Relaxed surfaces of HfCa6O8 (Cmmm)

Miller indices refer to the conventional cell with roughly a = 6.7 Å, b = 19.0 Å, c = 3.4 Å. A slab's termination, or an adsorbate's site, needn't be the most stable one. Unless it was free, the lattice is the bulk crystal's, which may come from another functional.

A (201) slab (30 Ca, 5 Hf and 40 O atoms), relaxed in r2SCAN:
75
Lattice="9.5795 0 0 4.7898 9.3504 0 0 0 25.1591" pbc="T T F"
O 9.205 0 7.533
Ca 4.771 2.308 7.732
Ca 9.561 7.043 7.732
Ca 9.874 2.181 7.83
O 4.939 4.641 7.826
Ca 7.334 4.581 7.823
O 9.728 4.709 7.826
Ca 2.544 4.77 7.823
Ca 5.085 7.169 7.83
O 7.241 2.091 7.856
O 2.543 2.542 7.873
O 7.333 6.808 7.873
O 12.03 7.26 7.856
Hf 7.301 0 8.001
O 5.139 0 8.055
O 7.058 0 9.972
Ca 2.472 2.278 10.098
Ca 7.262 7.073 10.098
Hf 4.898 0 10.174
O 4.952 2.101 10.169
O 9.763 2.453 10.16
Ca 4.983 4.622 10.168
O 2.587 4.695 10.186
O 7.377 4.655 10.186
Ca 9.773 4.729 10.168
O 4.974 6.898 10.16
O 9.742 7.249 10.169
Ca 7.473 2.281 10.284
Ca 12.263 7.07 10.284
O 2.843 0 10.47
O 4.758 0 12.279
Ca 9.741 2.248 12.475
Ca 4.951 7.103 12.475
Hf 2.664 0 12.58
O 2.664 2.106 12.58
O 7.454 2.477 12.58
Ca 2.664 4.604 12.58
O 5.059 4.675 12.58
Ca 7.454 4.747 12.58
O 9.849 4.675 12.58
O 12.244 6.873 12.58
O 7.454 7.244 12.58
Ca 5.167 2.248 12.684
Ca 9.957 7.103 12.684
O 0.571 0 12.88
O 2.486 0 14.689
Ca 7.435 2.281 14.875
Ca 12.224 7.07 14.875
Hf 0.431 0 14.985
O 9.956 2.101 14.99
O 5.145 2.453 14.999
Ca 9.925 4.622 14.991
O 2.742 4.695 14.973
Ca 5.135 4.729 14.991
O 7.532 4.655 14.973
O 9.935 6.898 14.999
O 5.166 7.249 14.99
Ca 2.856 2.278 15.061
Ca 7.646 7.073 15.061
O 7.85 0 15.187
O 0.189 0 17.104
Hf 7.608 0 17.158
O 7.667 2.091 17.303
Ca 5.034 2.181 17.329
O 2.785 2.542 17.286
Ca 7.574 4.581 17.336
O 9.97 4.641 17.333
O 5.18 4.709 17.333
Ca 2.784 4.77 17.336
O 7.575 6.808 17.286
Ca 9.824 7.169 17.329
O 12.457 7.26 17.303
Ca 10.137 2.308 17.428
Ca 5.347 7.043 17.428
O 5.704 0 17.626
